Relaxed point defects in Ge (P63/mmc)

Each is one defect in a periodic cell, named by the atoms that it adds and removes. Nearby atoms may have rearranged, and its site needn't be the most stable one. Unless it was free, the lattice is the bulk crystal's, which may come from another functional.

As in place of one Ge atom (AsGe55, charge -1), relaxed in HSE06:
56
Lattice="-8.0077 -6.9348 0 -10.0096 3.4674 0 0 0 -13.143" pbc="T T T"
Ge -10.098 -3.388 -11.951
Ge -14.021 -3.499 -11.921
Ge -5.97 -3.452 -11.927
Ge -7.982 -0.03 -11.905
Ge -3.941 0.032 -11.934
Ge -12.073 0.107 -11.916
Ge -7.921 -6.608 -11.783
Ge -8.048 2.306 -11.164
Ge -12.008 -4.603 -11.084
Ge -14.022 -1.185 -11.085
Ge -10.074 -1.074 -11.132
Ge -5.916 -1.122 -11.137
Ge -1.904 -1.047 -11.137
As -8.044 -3.489 -10.649
Ge -10.015 -1.176 -8.654
Ge -6.009 -1.187 -8.666
Ge -2.029 -1.172 -8.664
Ge -7.99 2.274 -8.682
Ge -12.019 -4.629 -8.609
Ge -14.018 -1.173 -8.614
Ge -8.03 -4.64 -8.522
Ge -14.035 -3.504 -7.805
Ge -10.047 -3.48 -7.756
Ge -6.005 -3.494 -7.776
Ge -12.017 -0.024 -7.809
Ge -8.012 -0.045 -7.839
Ge -4.024 -0.041 -7.807
Ge -10.011 3.374 -7.847
Ge -12.007 -0.008 -5.351
Ge -7.996 -0.019 -5.375
Ge -9.996 3.446 -5.381
Ge -14.011 -3.492 -5.346
Ge -10.018 -3.476 -5.311
Ge -5.99 -3.489 -5.329
Ge -3.991 -0.027 -5.348
Ge -9.998 -5.823 -4.535
Ge -16.018 -2.359 -4.526
Ge -12.028 -2.336 -4.511
Ge -8.002 -2.343 -4.53
Ge -4.002 -2.35 -4.505
Ge -10 1.12 -4.533
Ge -6.001 1.111 -4.53
Ge -9.968 -5.837 -2.06
Ge -16.049 -2.366 -2.054
Ge -8.009 -2.313 -2.056
Ge -6.005 1.137 -2.055
Ge -10.012 1.155 -2.052
Ge -12.016 -2.326 -2.037
Ge -4.015 -2.337 -2.029
Ge -9.992 -3.495 -1.259
Ge -14.015 -3.467 -1.232
Ge -6.026 -3.503 -1.242
Ge -12.006 0.007 -1.222
Ge -8.008 0.005 -1.218
Ge -3.986 0.007 -1.24
Ge -9.998 3.436 -1.113

S in place of one Ge atom (Ge55S, charge +2), relaxed in r2SCAN:
56
Lattice="-8.0077 -6.9348 0 -10.0096 3.4674 0 0 0 -13.143" pbc="T T T"
Ge -13.964 -3.449 -11.935
Ge -10.055 -3.435 -11.939
Ge -5.969 -3.417 -11.938
Ge -12.028 0.012 -11.937
Ge -8.04 0.038 -11.943
Ge -4.014 -0.035 -11.945
Ge -9.993 3.418 -11.937
Ge -12.001 -4.661 -11.062
S -8.005 -4.6 -11.105
Ge -14.009 -1.151 -11.053
Ge -10.004 -1.112 -11.059
Ge -6.055 -1.104 -11.056
Ge -2.012 -1.134 -11.06
Ge -7.946 2.358 -11.064
Ge -12.028 -4.604 -8.599
Ge -14 -1.131 -8.592
Ge -10.008 -1.097 -8.599
Ge -6.014 -1.098 -8.594
Ge -2.019 -1.132 -8.598
Ge -7.989 2.34 -8.601
Ge -8.011 -4.589 -8.542
Ge -14.022 -3.453 -7.772
Ge -10.052 -3.43 -7.82
Ge -5.984 -3.431 -7.814
Ge -12.018 0.014 -7.773
Ge -8.019 0.02 -7.77
Ge -4.01 0.01 -7.773
Ge -10.016 3.445 -7.814
Ge -9.983 -3.472 -5.352
Ge -7.994 -6.911 -5.342
Ge -13.991 -3.461 -5.325
Ge -6.012 -3.465 -5.345
Ge -12 0.007 -5.32
Ge -8.002 0.021 -5.321
Ge -4.002 0.001 -5.325
Ge -10.01 -5.795 -4.533
Ge -16.005 -2.323 -4.53
Ge -11.988 -2.329 -4.526
Ge -8.009 -2.317 -4.535
Ge -4.012 -2.334 -4.523
Ge -6.002 1.147 -4.513
Ge -10.013 1.16 -4.518
Ge -10.021 -5.778 -2.061
Ge -15.999 -2.308 -2.058
Ge -8.017 -2.289 -2.064
Ge -12.002 -2.306 -2.042
Ge -4.016 -2.315 -2.039
Ge -10.019 1.175 -2.034
Ge -6.009 1.165 -2.046
Ge -9.983 -3.462 -1.253
Ge -6.036 -3.457 -1.252
Ge -8.001 -6.878 -1.25
Ge -13.996 -3.448 -1.234
Ge -12.014 0.02 -1.237
Ge -8.009 0.033 -1.239
Ge -4.01 0.011 -1.242

S in place of one Ge atom (Ge55S), relaxed in r2SCAN:
56
Lattice="-8.0077 -6.9348 0 -10.0096 3.4674 0 0 0 -13.143" pbc="T T T"
Ge -14.003 -3.536 -11.923
Ge -5.976 -3.434 -11.906
Ge -10.093 -3.346 -11.915
Ge -7.993 -0.038 -11.912
Ge -3.932 -0.004 -11.938
Ge -12.118 0.083 -11.927
Ge -7.902 -6.662 -11.811
Ge -1.89 -1.08 -11.156
Ge -8.029 2.281 -11.168
Ge -11.978 -4.642 -11.073
Ge -14.063 -1.232 -11.076
Ge -5.933 -1.118 -11.119
Ge -10.093 -1.041 -11.11
S -8.047 -3.606 -10.696
Ge -2.028 -1.151 -8.684
Ge -7.989 2.297 -8.693
Ge -12.027 -4.618 -8.604
Ge -14.018 -1.171 -8.614
Ge -10.032 -1.115 -8.636
Ge -5.996 -1.135 -8.649
Ge -8.026 -4.555 -8.519
Ge -10.014 3.421 -7.891
Ge -14.042 -3.496 -7.791
Ge -10.071 -3.432 -7.78
Ge -5.978 -3.446 -7.79
Ge -12.039 0.007 -7.804
Ge -8.013 -0.015 -7.826
Ge -4.005 -0.019 -7.793
Ge -7.995 -0.014 -5.371
Ge -9.994 3.463 -5.402
Ge -14.004 -3.485 -5.337
Ge -10.009 -3.483 -5.329
Ge -5.996 -3.486 -5.336
Ge -12.014 -0.01 -5.348
Ge -3.991 -0.017 -5.338
Ge -10.005 1.121 -4.554
Ge -9.992 -5.822 -4.527
Ge -16.017 -2.355 -4.525
Ge -12.009 -2.341 -4.506
Ge -8.008 -2.343 -4.535
Ge -4.01 -2.347 -4.502
Ge -6.004 1.116 -4.523
Ge -8.007 -2.319 -2.062
Ge -10.014 1.14 -2.072
Ge -9.954 -5.852 -2.045
Ge -16.049 -2.387 -2.049
Ge -12.004 -2.344 -2.021
Ge -4.023 -2.349 -2.016
Ge -6.005 1.125 -2.048
Ge -14.006 -3.482 -1.228
Ge -9.967 -3.51 -1.236
Ge -6.046 -3.523 -1.234
Ge -12.006 -0.006 -1.227
Ge -8.013 -0.005 -1.222
Ge -3.986 -0.002 -1.237
Ge -9.991 3.402 -1.118

S in place of one Ge atom (Ge55S, charge +1, atomic moments summing to 0.5 μB), relaxed in r2SCAN:
56
Lattice="-8.0077 -6.9348 0 -10.0096 3.4674 0 0 0 -13.143" pbc="T T T"
Ge -5.946 -3.423 -11.956
Ge -13.976 -3.449 -11.923
Ge -10.055 -3.396 -11.929
Ge -12.051 0.035 -11.926
Ge -8.016 0.017 -11.923
Ge -4.01 -0.006 -11.94
Ge -9.975 3.401 -11.923
Ge -12.001 -4.631 -11.082
S -7.996 -4.592 -11.103
Ge -14.023 -1.147 -11.054
Ge -10.024 -1.092 -11.075
Ge -6.024 -1.136 -11.069
Ge -2.014 -1.12 -11.077
Ge -7.944 2.333 -11.067
Ge -12.028 -4.598 -8.614
Ge -14.015 -1.13 -8.595
Ge -10.012 -1.107 -8.613
Ge -6.008 -1.121 -8.605
Ge -2.019 -1.132 -8.612
Ge -7.993 2.335 -8.603
Ge -8.017 -4.598 -8.542
Ge -14.024 -3.455 -7.776
Ge -10.046 -3.439 -7.812
Ge -6 -3.444 -7.798
Ge -12.021 0.012 -7.785
Ge -8.015 0.009 -7.785
Ge -4.012 0.012 -7.784
Ge -10.02 3.446 -7.81
Ge -7.995 -6.918 -5.343
Ge -13.995 -3.454 -5.327
Ge -9.991 -3.46 -5.346
Ge -6.006 -3.458 -5.337
Ge -12.001 0.011 -5.332
Ge -7.997 0.019 -5.334
Ge -3.998 0.013 -5.333
Ge -10.005 -5.788 -4.526
Ge -16.009 -2.32 -4.527
Ge -11.997 -2.316 -4.519
Ge -8.006 -2.313 -4.528
Ge -4 -2.32 -4.528
Ge -10.005 1.151 -4.521
Ge -6.002 1.151 -4.516
Ge -16.009 -2.315 -2.053
Ge -8.019 -2.298 -2.056
Ge -4.009 -2.314 -2.054
Ge -10.018 -5.78 -2.047
Ge -12.008 -2.307 -2.036
Ge -10.016 1.162 -2.036
Ge -6.013 1.163 -2.045
Ge -6.021 -3.457 -1.259
Ge -8.002 -6.901 -1.229
Ge -9.997 -3.459 -1.233
Ge -14.003 -3.449 -1.223
Ge -12.015 0.019 -1.226
Ge -8.009 0.024 -1.223
Ge -4.011 0.009 -1.238

Te in place of one Ge atom (Ge55Te), relaxed in r2SCAN:
56
Lattice="-8.0077 -6.9348 0 -10.0096 3.4674 0 0 0 -13.143" pbc="T T T"
Ge -10.07 -3.388 -11.967
Ge -7.989 -0.107 -11.953
Ge -4.027 0.06 -11.967
Te -7.979 -6.903 -11.896
Ge -13.97 -3.474 -11.929
Ge -5.954 -3.454 -11.935
Ge -12.046 -0.006 -11.943
Ge -11.982 -4.59 -11.1
Ge -14.022 -1.169 -11.086
Ge -5.958 -1.162 -11.106
Ge -10.041 -1.101 -11.103
Ge -8.042 -4.253 -11.021
Ge -2.237 -1.249 -11.009
Ge -7.775 2.107 -11.043
Ge -12.026 -4.623 -8.64
Ge -8.042 -4.566 -8.601
Ge -14.04 -1.155 -8.623
Ge -6.035 -1.162 -8.646
Ge -2.054 -1.158 -8.588
Ge -10.046 -1.142 -8.638
Ge -7.992 2.27 -8.617
Ge -10.015 3.459 -7.868
Ge -14.022 -3.487 -7.817
Ge -10.057 -3.463 -7.808
Ge -6.019 -3.472 -7.802
Ge -12.041 -0.018 -7.801
Ge -8.033 -0.04 -7.811
Ge -4.054 -0.006 -7.809
Ge -17.988 -3.462 -5.387
Ge -13.986 -3.458 -5.362
Ge -9.995 -3.446 -5.357
Ge -5.975 -3.448 -5.354
Ge -11.993 0.008 -5.351
Ge -7.981 0 -5.358
Ge -3.99 0.013 -5.358
Ge -9.983 -5.785 -4.571
Ge -15.989 -2.316 -4.559
Ge -11.998 -2.316 -4.529
Ge -7.987 -2.324 -4.538
Ge -3.976 -2.309 -4.534
Ge -9.984 1.145 -4.547
Ge -5.987 1.151 -4.535
Ge -10.046 -5.766 -2.096
Ge -15.976 -2.304 -2.086
Ge -12.025 -2.313 -2.061
Ge -8.009 -2.324 -2.07
Ge -4.016 -2.32 -2.069
Ge -10.015 1.103 -2.069
Ge -6.009 1.145 -2.065
Ge -8.004 -6.928 -1.444
Ge -10.011 -3.445 -1.256
Ge -4.003 0.003 -1.256
Ge -14.006 -3.477 -1.23
Ge -6.008 -3.459 -1.236
Ge -12.032 0.01 -1.24
Ge -7.994 -0.007 -1.243

Te in place of one Ge atom (Ge55Te, charge +1, atomic moments summing to 0.5 μB), relaxed in r2SCAN:
56
Lattice="-8.0077 -6.9348 0 -10.0096 3.4674 0 0 0 -13.143" pbc="T T T"
Ge -4.037 0.044 -11.951
Te -17.997 -3.453 -11.901
Ge -13.971 -3.463 -11.928
Ge -5.958 -3.453 -11.933
Ge -10.067 -3.411 -11.946
Ge -8.001 -0.087 -11.942
Ge -12.036 -0.026 -11.937
Ge -11.994 -4.603 -11.079
Ge -14.022 -1.163 -11.073
Ge -5.979 -1.156 -11.088
Ge -10.031 -1.117 -11.082
Ge -8.029 -4.312 -11.013
Ge -2.219 -1.254 -11.003
Ge -7.785 2.145 -11.017
Ge -12.016 -4.607 -8.617
Ge -8.027 -4.575 -8.577
Ge -14.031 -1.141 -8.609
Ge -10.028 -1.134 -8.618
Ge -6.019 -1.144 -8.624
Ge -2.035 -1.148 -8.567
Ge -7.994 2.3 -8.58
Ge -14.015 -3.47 -7.797
Ge -10.042 -3.455 -7.791
Ge -6.014 -3.462 -7.789
Ge -12.032 -0.016 -7.789
Ge -8.025 -0.026 -7.794
Ge -4.04 0.006 -7.792
Ge -0.007 -0.001 -7.827
Ge -18.001 -3.465 -5.358
Ge -13.989 -3.466 -5.347
Ge -10 -3.454 -5.343
Ge -5.985 -3.456 -5.342
Ge -12.001 -0.002 -5.343
Ge -7.986 -0.009 -5.345
Ge -4 0.004 -5.345
Ge -10.004 -5.791 -4.556
Ge -15.997 -2.324 -4.553
Ge -12.005 -2.326 -4.52
Ge -7.998 -2.334 -4.528
Ge -3.989 -2.322 -4.528
Ge -9.996 1.132 -4.549
Ge -6 1.142 -4.527
Ge -10.051 -5.758 -2.083
Ge -15.973 -2.294 -2.081
Ge -12.019 -2.315 -2.052
Ge -8.012 -2.317 -2.059
Ge -4.011 -2.319 -2.061
Ge -10.012 1.099 -2.075
Ge -6.006 1.15 -2.058
Ge -8.004 -6.928 -1.456
Ge -14.003 -3.47 -1.228
Ge -10.008 -3.443 -1.24
Ge -6.008 -3.449 -1.234
Ge -12.025 0.009 -1.235
Ge -7.991 0.002 -1.236
Ge -4.005 0.002 -1.245

Te in place of one Ge atom (Ge111Te, charge +2), relaxed in r2SCAN:
112
Lattice="0 -13.8697 0 -14.0134 3.4674 0 -6.0057 -3.4674 -13.143" pbc="T T T"
Ge -8.219 -13.742 -11.993
Ge -17.814 -10.278 -11.992
Ge -6.007 -3.705 -11.994
Ge -16.008 -13.875 -11.93
Ge -12.04 -13.857 -11.92
Ge -13.998 -10.388 -11.914
Ge -10.027 -10.386 -11.915
Ge -6.006 -10.379 -11.93
Ge -8.017 -6.956 -11.916
Ge -15.999 -6.925 -11.918
Ge -12.016 -6.923 -11.915
Ge -18.013 -3.491 -11.919
Ge -14.017 -3.463 -11.914
Ge -10.025 -3.47 -11.928
Ge -10.065 -15.046 -11.068
Te -6.008 -15.023 -11.078
Ge -15.964 -11.584 -11.065
Ge -12.007 -11.556 -11.082
Ge -8.005 -11.491 -11.062
Ge -14.006 -8.083 -11.084
Ge -10.023 -8.083 -11.082
Ge -6.004 -8.08 -11.077
Ge -18.018 -8.024 -11.063
Ge -8.059 -4.652 -11.065
Ge -16.004 -4.622 -11.082
Ge -12.018 -4.617 -11.084
Ge -17.966 -1.187 -11.064
Ge -14.017 -1.159 -11.082
Ge -15.998 -11.566 -8.598
Ge -12.01 -11.554 -8.613
Ge -8.014 -11.529 -8.595
Ge -4.004 -11.527 -8.596
Ge -14.011 -8.085 -8.614
Ge -10.017 -8.084 -8.612
Ge -6.009 -8.083 -8.608
Ge -16.014 -4.619 -8.612
Ge -12.016 -4.625 -8.613
Ge -8.028 -4.63 -8.597
Ge -3.988 -4.631 -8.597
Ge -14.012 -1.158 -8.612
Ge -10.031 -1.162 -8.6
Ge -6.007 -15.017 -8.35
Ge -8.073 -13.829 -7.772
Ge -3.955 -13.828 -7.771
Ge -14.011 -10.389 -7.789
Ge -10.03 -10.385 -7.784
Ge -6.017 -10.385 -7.779
Ge -16.01 -6.921 -7.786
Ge -12.022 -6.929 -7.785
Ge -8.021 -6.94 -7.785
Ge -4.011 -6.942 -7.786
Ge -14.021 -3.464 -7.792
Ge -10.03 -3.467 -7.78
Ge -6.014 -3.522 -7.773
Ge -16.014 0 -7.782
Ge -12.03 0.012 -7.788
Ge -8.009 -13.864 -5.319
Ge -3.997 -13.868 -5.319
Ge -14.006 -10.405 -5.342
Ge -10 -10.402 -5.337
Ge -6.004 -10.402 -5.334
Ge -16.011 -6.929 -5.34
Ge -12.006 -6.933 -5.339
Ge -7.999 -6.933 -5.339
Ge -4 -6.933 -5.34
Ge -14.006 -3.461 -5.345
Ge -10.004 -3.467 -5.334
Ge -6.004 -3.47 -5.32
Ge -16.011 -0.004 -5.338
Ge -12.006 -0.003 -5.342
Ge -10.023 -12.707 -4.513
Ge -6.009 -12.707 -4.514
Ge -16.009 -9.237 -4.527
Ge -12.012 -9.244 -4.532
Ge -8.01 -9.24 -4.519
Ge -4.008 -9.242 -4.529
Ge -14.014 -5.77 -4.534
Ge -10.009 -5.778 -4.526
Ge -6.007 -5.783 -4.511
Ge -16.018 -2.312 -4.525
Ge -12.013 -2.309 -4.521
Ge -8.013 -2.307 -4.513
Ge -4.003 -2.313 -4.518
Ge -14.015 1.155 -4.532
Ge -2.02 -12.72 -2.054
Ge -11.994 -9.255 -2.058
Ge -4.025 -9.232 -2.055
Ge -14.016 -5.752 -2.06
Ge -9.993 -5.77 -2.053
Ge -2.008 -5.777 -2.053
Ge -14.018 1.133 -2.059
Ge -6.013 -12.709 -2.042
Ge -8.007 -9.241 -2.048
Ge -6.007 -5.778 -2.04
Ge -12.008 -2.308 -2.05
Ge -8.009 -2.308 -2.04
Ge -4.01 -2.315 -2.044
Ge -10.013 1.152 -2.042
Ge -14.011 -10.403 -1.284
Ge -2.001 -10.395 -1.283
Ge -12.011 -6.932 -1.283
Ge -9.997 -10.407 -1.229
Ge -6.008 -10.399 -1.223
Ge -8.001 -6.936 -1.217
Ge -4.001 -6.927 -1.219
Ge -10.008 -3.463 -1.222
Ge -6.008 -3.467 -1.22
Ge -2.006 -3.469 -1.222
Ge -14.011 -3.449 -1.23
Ge -12.009 0 -1.223
Ge -8.008 0.002 -1.219
Ge -4.013 -0.003 -1.229

Te in place of one Ge atom (Ge55Te, charge +2), relaxed in HSE06:
56
Lattice="-8.0077 -6.9348 0 -10.0096 3.4674 0 0 0 -13.143" pbc="T T T"
Ge -10.202 -3.345 -11.999
Ge -5.818 -3.348 -11.994
Ge -10.014 3.246 -12.001
Ge -14.025 -3.461 -11.938
Ge -12.017 0.005 -11.928
Ge -8.002 0.002 -11.941
Ge -3.997 0.013 -11.939
Ge -12.053 -4.623 -11.065
Te -8.013 -4.609 -11.093
Ge -13.971 -1.171 -11.06
Ge -2.043 -1.158 -11.061
Ge -9.999 -1.081 -11.065
Ge -6.001 -1.085 -11.061
Ge -7.966 2.304 -11.064
Ge -12.027 -4.592 -8.6
Ge -14.005 -1.13 -8.599
Ge -10.006 -1.1 -8.603
Ge -6.008 -1.102 -8.598
Ge -2.019 -1.127 -8.6
Ge -8 2.342 -8.601
Ge -8.012 -4.589 -8.373
Ge -14.027 -3.451 -7.777
Ge -10.068 -3.416 -7.772
Ge -5.965 -3.419 -7.77
Ge -12.018 0.015 -7.786
Ge -8.014 0.019 -7.778
Ge -4.01 0.02 -7.778
Ge -10.021 3.426 -7.768
Ge -18.007 -3.465 -5.312
Ge -14.004 -3.462 -5.33
Ge -10.004 -3.455 -5.316
Ge -5.987 -3.455 -5.314
Ge -11.998 0.009 -5.337
Ge -7.993 0.013 -5.33
Ge -3.997 0.013 -5.33
Ge -10.009 -5.79 -4.526
Ge -16.008 -2.323 -4.524
Ge -12.016 -2.317 -4.524
Ge -8.002 -2.316 -4.528
Ge -3.987 -2.315 -4.523
Ge -10.005 1.135 -4.522
Ge -6.001 1.147 -4.519
Ge -10.027 -5.779 -2.057
Ge -16.002 -2.313 -2.055
Ge -12.026 -2.297 -2.058
Ge -8.01 -2.285 -2.058
Ge -3.988 -2.299 -2.056
Ge -10.013 1.144 -2.055
Ge -6.007 1.166 -2.054
Ge -8.006 -6.916 -1.291
Ge -10.007 -3.446 -1.291
Ge -6.002 -3.445 -1.29
Ge -14.005 -3.453 -1.236
Ge -12.009 0.017 -1.23
Ge -8 0.031 -1.238
Ge -4.01 0.02 -1.238

Te in place of one Ge atom (Ge55Te, charge +1, atomic moments summing to 0.4 μB), relaxed in HSE06:
56
Lattice="-8.0077 -6.9348 0 -10.0096 3.4674 0 0 0 -13.143" pbc="T T T"
Ge -10.21 -3.303 -11.985
Ge -5.791 -3.34 -12.006
Ge -9.996 3.221 -11.986
Ge -14.035 -3.452 -11.931
Ge -12.027 0.021 -11.918
Ge -7.986 -0.001 -11.927
Ge -3.995 0.035 -11.934
Ge -12.06 -4.597 -11.081
Te -8.013 -4.603 -11.11
Ge -13.976 -1.168 -11.058
Ge -10.004 -1.06 -11.071
Ge -5.984 -1.097 -11.071
Ge -2.047 -1.146 -11.075
Ge -7.958 2.295 -11.064
Ge -12.035 -4.594 -8.616
Ge -14.021 -1.135 -8.602
Ge -10.014 -1.113 -8.613
Ge -6.009 -1.125 -8.61
Ge -2.025 -1.132 -8.614
Ge -8.004 2.331 -8.604
Ge -8.024 -4.602 -8.397
Ge -14.03 -3.455 -7.781
Ge -10.071 -3.428 -7.777
Ge -5.982 -3.435 -7.768
Ge -12.025 0.01 -7.796
Ge -8.013 0.005 -7.79
Ge -4.016 0.015 -7.788
Ge -10.025 3.42 -7.777
Ge -18.003 -3.463 -5.318
Ge -14 -3.455 -5.332
Ge -5.982 -3.45 -5.312
Ge -10.002 -3.445 -5.319
Ge -11.995 0.013 -5.345
Ge -7.986 0.015 -5.339
Ge -3.991 0.022 -5.335
Ge -10.001 -5.781 -4.518
Ge -16.004 -2.319 -4.519
Ge -12.012 -2.305 -4.516
Ge -7.995 -2.31 -4.52
Ge -3.975 -2.305 -4.522
Ge -9.995 1.136 -4.523
Ge -5.996 1.154 -4.516
Ge -3.985 -2.301 -2.058
Ge -10.014 1.136 -2.053
Ge -10.023 -5.782 -2.043
Ge -16.012 -2.318 -2.048
Ge -12.029 -2.301 -2.046
Ge -8.013 -2.292 -2.048
Ge -6.011 1.161 -2.048
Ge -8.008 -6.933 -1.269
Ge -10.014 -3.446 -1.268
Ge -5.997 -3.447 -1.288
Ge -14.012 -3.455 -1.226
Ge -12.009 0.015 -1.219
Ge -8.003 0.025 -1.224
Ge -4.012 0.017 -1.231

Te in place of one Ge atom (Ge55Te), relaxed in HSE06:
56
Lattice="-8.0077 -6.9348 0 -10.0096 3.4674 0 0 0 -13.143" pbc="T T T"
Ge -5.759 -3.368 -12.008
Ge -10.279 -3.304 -12.041
Ge -14.064 -3.517 -11.927
Ge -7.972 -0.039 -11.915
Ge -3.939 0.03 -11.939
Ge -12.054 0.105 -11.919
Ge -7.947 -6.684 -11.805
Ge -8.07 2.287 -11.156
Ge -12.059 -4.617 -11.081
Ge -13.955 -1.226 -11.076
Ge -5.911 -1.092 -11.115
Ge -1.924 -1.058 -11.129
Ge -10.058 -1.043 -11.117
Te -8.039 -3.695 -10.735
Ge -2.038 -1.174 -8.664
Ge -7.987 2.275 -8.684
Ge -12.025 -4.627 -8.609
Ge -14.015 -1.184 -8.613
Ge -10.016 -1.163 -8.643
Ge -6.007 -1.176 -8.649
Ge -8.028 -4.66 -8.313
Ge -14.039 -3.508 -7.798
Ge -12.025 -0.022 -7.811
Ge -8.012 -0.038 -7.83
Ge -4.021 -0.034 -7.801
Ge -10.014 3.329 -7.817
Ge -10.077 -3.458 -7.731
Ge -5.973 -3.475 -7.748
Ge -11.999 -0.005 -5.36
Ge -7.994 -0.018 -5.371
Ge -9.998 3.431 -5.355
Ge -14.014 -3.491 -5.345
Ge -10.028 -3.472 -5.288
Ge -5.977 -3.484 -5.305
Ge -3.994 -0.014 -5.349
Ge -10 -5.825 -4.534
Ge -16.019 -2.359 -4.525
Ge -12.04 -2.325 -4.516
Ge -8.002 -2.34 -4.53
Ge -3.983 -2.335 -4.516
Ge -9.996 1.108 -4.523
Ge -6.004 1.115 -4.529
Ge -9.974 -5.838 -2.064
Ge -16.048 -2.369 -2.055
Ge -12.038 -2.307 -2.052
Ge -8.004 -2.295 -2.057
Ge -6.004 1.144 -2.057
Ge -3.991 -2.316 -2.048
Ge -10.008 1.161 -2.047
Ge -10.007 -3.482 -1.319
Ge -6.002 -3.491 -1.295
Ge -14.02 -3.466 -1.231
Ge -11.999 0.016 -1.221
Ge -8.004 0.018 -1.219
Ge -3.99 0.017 -1.24
Ge -10.004 3.443 -1.127

N in place of one Ge atom (Ge55N, charge +1), loosely relaxed in r2SCAN:
56
Lattice="-8.0077 -6.9348 0 -10.0096 3.4674 0 0 0 -13.143" pbc="T T T"
Ge -10.065 -3.58 -11.954
Ge -14.111 -3.381 -11.951
Ge -11.898 0.032 -11.952
Ge -6.058 -3.511 -11.936
Ge -3.928 -0.023 -11.944
N -0.012 -0.009 -11.926
Ge -8.008 0.067 -11.939
Ge -8.041 -4.914 -11.212
Ge -1.702 -0.998 -11.214
Ge -8.275 2.504 -11.209
Ge -12.131 -4.628 -11.094
Ge -9.929 -1.221 -11.094
Ge -5.982 -1.146 -11.061
Ge -13.974 -1.043 -11.085
Ge -8.014 -4.677 -8.682
Ge -1.931 -1.088 -8.688
Ge -8.081 2.385 -8.68
Ge -12.053 -4.594 -8.622
Ge -9.995 -1.155 -8.625
Ge -14.001 -1.098 -8.616
Ge -6.005 -1.126 -8.588
Ge -10.017 -3.502 -7.836
Ge -6.035 -3.483 -7.821
Ge -14.066 -3.438 -7.825
Ge -11.988 0.033 -7.831
Ge -8.028 0.034 -7.822
Ge -3.98 0.004 -7.826
Ge -8.019 -6.928 -7.719
Ge -9.993 -3.502 -5.356
Ge -11.982 0.02 -5.353
Ge -14.045 -3.462 -5.347
Ge -6.027 -3.492 -5.34
Ge -8.009 0.026 -5.344
Ge -3.965 -0.014 -5.348
Ge -10.004 3.462 -5.286
Ge -12.012 -2.338 -4.586
Ge -9.987 -5.825 -4.458
Ge -4.011 -2.35 -4.549
Ge -8.021 -2.321 -4.544
Ge -5.989 1.132 -4.55
Ge -10.005 1.16 -4.455
Ge -16.052 -2.345 -4.444
Ge -12.014 -2.322 -2.102
Ge -8.015 -2.328 -2.062
Ge -3.994 -2.322 -2.068
Ge -6.007 1.153 -2.07
Ge -9.99 -5.81 -1.947
Ge -16.044 -2.323 -1.932
Ge -9.999 1.17 -1.947
Ge -14 -3.452 -1.249
Ge -10.024 -3.461 -1.249
Ge -5.995 -3.439 -1.234
Ge -12.003 -0.011 -1.248
Ge -7.985 -0.008 -1.236
Ge -4.015 0.001 -1.242
Ge -18.013 -3.465 -0.895

N in place of one Ge atom (Ge55N, charge -1), loosely relaxed in r2SCAN:
56
Lattice="-8.0077 -6.9348 0 -10.0096 3.4674 0 0 0 -13.143" pbc="T T T"
Ge -13.913 -3.524 -11.909
Ge -3.961 -0.051 -11.926
Ge -12.148 0.035 -11.924
Ge -8.012 -0.05 -11.906
Ge -7.851 -6.69 -11.822
Ge -6.355 -3.582 -11.733
Ge -9.753 -3.467 -11.718
Ge -7.945 2.266 -11.158
Ge -11.863 -4.654 -11.072
Ge -14.187 -1.208 -11.08
Ge -5.989 -1.212 -11.109
Ge -10.097 -1.112 -11.097
Ge -1.894 -1.113 -11.148
N -8.061 -3.708 -10.765
Ge -8.037 -4.367 -8.938
Ge -2.011 -1.108 -8.666
Ge -8.002 2.343 -8.676
Ge -12.02 -4.585 -8.607
Ge -14.027 -1.132 -8.617
Ge -10.044 -1.072 -8.626
Ge -5.995 -1.083 -8.641
Ge -8.012 -6.816 -7.985
Ge -6.026 -3.42 -7.866
Ge -14.037 -3.463 -7.788
Ge -10.032 -3.411 -7.849
Ge -12.045 0.044 -7.789
Ge -8.024 0.025 -7.813
Ge -4.001 0.022 -7.786
Ge -7.988 -6.898 -5.461
Ge -9.98 -3.492 -5.38
Ge -6.027 -3.485 -5.392
Ge -8.006 -0.004 -5.36
Ge -13.992 -3.476 -5.328
Ge -12.022 -0.009 -5.327
Ge -3.992 -0.018 -5.324
Ge -10.014 1.158 -4.567
Ge -9.984 -5.814 -4.52
Ge -11.972 -2.357 -4.502
Ge -4.045 -2.364 -4.494
Ge -16.016 -2.34 -4.53
Ge -8.011 -2.342 -4.538
Ge -6.008 1.12 -4.512
Ge -8.014 -2.348 -2.064
Ge -10.021 1.129 -2.073
Ge -9.95 -5.839 -2.026
Ge -16.03 -2.368 -2.044
Ge -11.952 -2.382 -1.992
Ge -4.072 -2.385 -1.984
Ge -6.006 1.12 -2.035
Ge -13.985 -3.483 -1.221
Ge -12.022 -0.029 -1.235
Ge -8.016 -0.029 -1.226
Ge -3.985 -0.024 -1.232
Ge -9.92 -3.528 -1.109
Ge -6.1 -3.538 -1.122
Ge -9.972 3.397 -1.138
